Relaxed surfaces of RbLa2InO5 (Pnma)

Miller indices refer to the conventional cell with roughly a = 13.0 Å, b = 6.0 Å, c = 7.5 Å. A slab's termination, or an adsorbate's site, needn't be the most stable one. Unless it was free, the lattice is the bulk crystal's, which may come from another functional.

A (100) slab (4 In, 8 La, 20 O and 4 Rb atoms), relaxed in r2SCAN:
36
Lattice="6.0271 0 0 0 7.6241 0 0 0 27.3355" pbc="T T F"
O 0.119 6.59 8.107
O 2.894 6.59 8.107
La 1.507 0.829 8.315
O 1.507 3.21 8.338
Rb 4.52 3.327 8.437
In 1.507 5.21 8.864
La 4.52 6.692 9.723
O 3.048 1.176 10.113
O 5.993 1.176 10.113
O 0.024 4.865 10.571
O 2.99 4.865 10.571
La 1.507 2.975 10.979
In 4.52 1.452 11.735
Rb 1.507 7.055 12.276
O 4.52 7.082 12.284
La 4.52 4.737 12.648
O 3.077 2.628 12.785
O 5.964 2.628 12.785
O 0.063 4.996 14.55
O 2.95 4.996 14.55
La 1.507 2.887 14.688
O 1.507 0.542 15.051
Rb 4.52 0.569 15.059
In 1.507 6.172 15.6
La 4.52 4.65 16.356
O 3.037 2.759 16.765
O 6.003 2.759 16.765
O 0.034 6.448 17.222
O 2.98 6.448 17.222
La 1.507 0.932 17.613
In 4.52 2.414 18.471
Rb 1.507 4.297 18.898
O 4.52 4.414 18.997
La 4.52 6.795 19.02
O 3.133 1.034 19.229
O 5.908 1.034 19.229

A (210) slab (12 In, 24 La, 60 O and 12 Rb atoms), relaxed in r2SCAN:
108
Lattice="7.6241 0 0 0 17.9152 0 0 0 29.5676" pbc="T T F"
O 3.161 0.251 8.04
O 0.651 9.209 8.04
Rb 4.102 2.838 8.198
Rb 7.334 11.795 8.198
La 6.822 7.752 8.839
La 4.614 16.709 8.839
O 6.622 5.411 8.913
O 4.814 14.369 8.913
O 1.085 2.138 9.795
O 2.728 11.095 9.795
In 2.381 0.495 9.983
La 0.88 4.462 10.036
In 1.431 9.453 9.983
La 2.932 13.419 10.036
O 3.261 4.81 10.108
O 0.551 13.768 10.108
O 1.028 7.217 10.195
O 2.784 16.174 10.195
O 4.909 7.571 10.423
O 6.527 16.529 10.423
O 4.445 0.858 10.474
In 5.246 5.29 10.497
O 6.991 9.815 10.474
In 6.19 14.247 10.497
La 6.731 1.108 10.934
La 4.705 10.066 10.934
O 6.395 3.509 11.011
O 5.041 12.467 11.011
La 2.873 6.798 11.696
La 0.939 15.755 11.696
O 1.253 0.21 11.903
O 2.559 9.167 11.903
Rb 3.285 2.82 12.36
O 1.122 5.071 12.367
Rb 0.527 11.778 12.36
O 2.69 14.028 12.367
O 4.955 5.572 12.654
Rb 7.096 7.795 12.7
O 6.481 14.53 12.654
Rb 4.34 16.753 12.7
O 6.48 1.432 13.273
La 6.672 3.885 13.333
O 4.956 10.39 13.273
La 4.764 12.843 13.333
O 2.656 7.059 14.132
O 1.156 16.016 14.132
La 0.951 0.508 14.354
La 2.861 9.466 14.354
In 1.477 5.333 14.519
In 2.335 14.29 14.519
O 3.301 0.823 14.625
O 1.133 3.152 14.586
O 0.511 9.781 14.625
O 2.679 12.11 14.586
O 7.113 5.773 14.943
O 4.323 14.731 14.943
In 5.289 1.264 15.049
O 4.945 3.444 14.982
In 6.147 10.221 15.049
O 6.491 12.402 14.982
La 4.763 6.088 15.214
La 6.673 15.046 15.214
O 4.968 8.495 15.436
O 6.468 17.453 15.436
La 2.86 2.711 16.234
La 0.952 11.668 16.234
O 2.668 5.164 16.294
O 1.144 14.122 16.294
O 1.143 1.024 16.913
Rb 0.528 7.759 16.868
O 2.669 9.982 16.913
Rb 3.284 16.717 16.868
O 4.934 1.525 17.201
Rb 7.097 3.776 17.208
O 6.502 10.483 17.201
Rb 4.339 12.734 17.208
O 5.065 6.387 17.665
O 6.371 15.344 17.665
La 4.751 8.756 17.872
La 6.685 17.714 17.872
O 2.583 3.087 18.556
La 2.919 5.488 18.633
O 1.229 12.045 18.556
La 0.893 14.446 18.633
In 1.434 1.306 19.07
O 0.633 5.738 19.093
O 2.715 7.983 19.145
In 2.378 10.264 19.07
O 3.179 14.696 19.093
O 1.097 16.941 19.145
O 6.596 8.337 19.373
O 4.84 17.295 19.373
O 7.073 1.786 19.46
La 4.692 2.135 19.532
O 4.363 10.744 19.46
La 6.745 11.092 19.532
In 6.193 6.101 19.585
In 5.243 15.059 19.585
O 4.897 4.459 19.772
O 6.54 13.416 19.772
O 2.81 1.185 20.654
La 0.802 7.802 20.728
O 1.002 10.143 20.654
La 3.01 16.76 20.728
Rb 0.29 3.759 21.37
Rb 3.522 12.716 21.37
O 6.973 6.345 21.527
O 4.463 15.303 21.527

A (211) slab (12 In, 24 La, 60 O and 12 Rb atoms), relaxed in r2SCAN:
108
Lattice="9.7187 0 0 -2.2432 16.281 0 0 0 28.3171" pbc="T T F"
O 1.668 4.862 8
O 5.18 3.739 8.649
La 6.304 5.744 8.717
Rb 1.682 12.249 8.684
O 8.719 6.234 8.954
O 4.131 6.607 8.955
In 3.239 4.35 9.121
La 1.343 6.826 9.087
O 2.308 9.112 9.324
La 4.644 8.927 9.467
O 6.041 11.049 9.53
Rb -0.247 3.532 9.566
O 3.933 13.559 9.814
O -0.889 14.038 9.806
In 7.691 12.226 9.859
O 3.03 2.368 10.113
O 6.43 7.73 10.272
La 0.232 16.248 10.372
O 4.787 0.079 10.468
La 5.562 2.306 10.479
O -0.412 11.089 10.514
Rb 6.022 15.39 10.496
O 6.94 4.795 10.711
O 2.154 5.224 10.901
In 8.136 6.759 10.911
O 0.299 7.683 11.222
La 4.699 12.033 11.346
In 2.813 14.425 11.317
La 1.427 9.808 11.379
O 7.623 1.81 11.53
O 4.007 9.675 11.572
O 2.152 12.257 11.642
O 7.038 12.783 11.859
O 1.242 0.963 12.041
Rb 4.602 6.429 12.162
La -0.144 12.846 12.199
La 2.355 3.173 12.264
O 0.933 15.005 12.262
Rb 7.361 9.707 12.406
O 4.943 3.272 12.552
O 4.371 14.231 12.706
O 0.081 3.721 12.779
In 9.124 1.579 12.944
La 7.338 4.084 12.968
O 8.098 6.398 13.01
La 0.948 6.265 13.09
O 2.146 8.422 13.443
Rb 5.664 0.506 13.722
In 3.949 9.552 13.702
O 0.218 10.96 13.677
O 5.13 11.365 13.864
O 2.731 5.021 13.972
La 6.22 13.648 14.05
O 6.96 15.995 13.966
O 5.493 8.318 14.345
La -0.239 15.972 14.267
O -0.979 13.625 14.351
O 3.094 1.974 14.454
O 8.006 2.379 14.641
In 4.275 3.787 14.615
Rb 2.561 12.833 14.595
O 6.078 4.917 14.874
La 7.276 7.074 15.227
O 0.126 6.941 15.307
La 0.886 9.255 15.349
In -0.9 11.76 15.373
O 8.143 9.618 15.538
O 1.61 15.389 15.611
O 3.281 10.067 15.765
Rb 0.863 3.632 15.911
La 8.368 0.493 16.118
La 5.869 10.166 16.053
O 5.048 14.615 16.055
Rb 3.622 6.91 16.155
O 6.982 12.376 16.276
O 1.187 0.556 16.458
O 6.072 1.082 16.675
O 4.217 3.664 16.745
O 0.601 11.529 16.787
La 6.797 3.531 16.938
La 3.525 1.306 16.971
In 3.168 15.195 17
O 7.925 5.656 17.095
In 0.088 6.58 17.406
O 6.07 8.115 17.416
O 1.285 8.544 17.606
O 8.636 2.25 17.803
La 2.662 11.033 17.838
O 3.437 13.259 17.849
Rb -0.041 14.23 17.821
La 5.749 13.372 17.946
O 1.794 5.609 18.045
O 5.194 10.971 18.204
In 0.533 1.113 18.458
O 6.87 15.582 18.511
O 2.048 16.061 18.503
O 2.184 2.29 18.787
Rb -1.248 9.807 18.751
La 3.58 4.412 18.85
O 5.916 4.227 18.993
La 6.881 6.513 19.231
In 4.985 8.989 19.196
O 4.093 6.732 19.362
O -0.494 7.105 19.363
Rb 6.542 1.089 19.633
La 1.92 7.595 19.601
O 3.044 9.6 19.669
O 6.557 8.477 20.317

A (010) slab (8 In, 16 La, 40 O and 8 Rb atoms), relaxed in r2SCAN:
72
Lattice="7.6241 0 0 0 13.2534 0 0 0 28.0727" pbc="T T F"
O 0.354 5.679 8.425
O 3.458 12.306 8.425
O 4.477 2.42 8.501
O 6.96 9.046 8.501
Rb 5.077 5.194 8.567
Rb 6.359 11.82 8.567
O 0.502 1.569 9.187
O 3.31 8.195 9.187
La 2.952 0.938 9.467
In 6.145 1.963 9.534
La 0.86 7.565 9.467
In 5.291 8.589 9.534
La 1.018 3.972 9.63
La 2.794 10.599 9.63
O 6.565 3.653 10.804
O 4.871 10.279 10.804
O 5.082 0.844 10.959
O 6.354 7.471 10.959
O 2.63 3.076 11.179
O 1.24 5.778 11.188
O 1.182 9.703 11.179
O 2.572 12.405 11.188
Rb 0.58 1.351 12.482
La 4.728 2.767 12.479
La 6.701 5.65 12.534
Rb 3.232 7.977 12.482
La 6.709 9.394 12.479
La 4.735 12.276 12.534
In 2.379 4.7 12.629
O 4.378 5.238 12.627
In 1.433 11.327 12.629
O 7.058 11.864 12.627
O 4.965 0.938 14.013
O 6.565 3.526 13.961
O 6.472 7.564 14.013
O 4.871 10.152 13.961
O 2.753 3.101 14.111
O 1.152 5.689 14.06
O 1.059 9.728 14.111
O 2.66 12.316 14.06
O 0.566 1.389 15.446
In 6.191 1.926 15.444
O 3.246 8.016 15.446
In 5.245 8.553 15.444
La 2.889 0.977 15.538
La 0.923 7.604 15.538
La 0.916 3.86 15.594
Rb 4.392 5.276 15.591
La 2.896 10.486 15.594
Rb 7.045 11.903 15.591
O 5.052 0.849 16.884
O 6.442 3.551 16.893
O 6.384 7.475 16.884
O 4.994 10.177 16.893
O 1.27 5.783 17.114
O 2.542 12.409 17.114
O 2.753 2.974 17.268
O 1.059 9.601 17.268
La 4.83 2.654 18.443
La 6.606 9.281 18.443
In 2.333 4.664 18.538
In 1.479 11.291 18.538
La 6.764 5.689 18.606
La 4.672 12.315 18.606
O 4.314 5.058 18.886
O 7.122 11.685 18.886
Rb 1.265 1.433 19.506
Rb 2.547 8.06 19.506
O 4.166 0.948 19.648
O 0.665 4.207 19.571
O 7.27 7.574 19.648
O 3.147 10.834 19.571
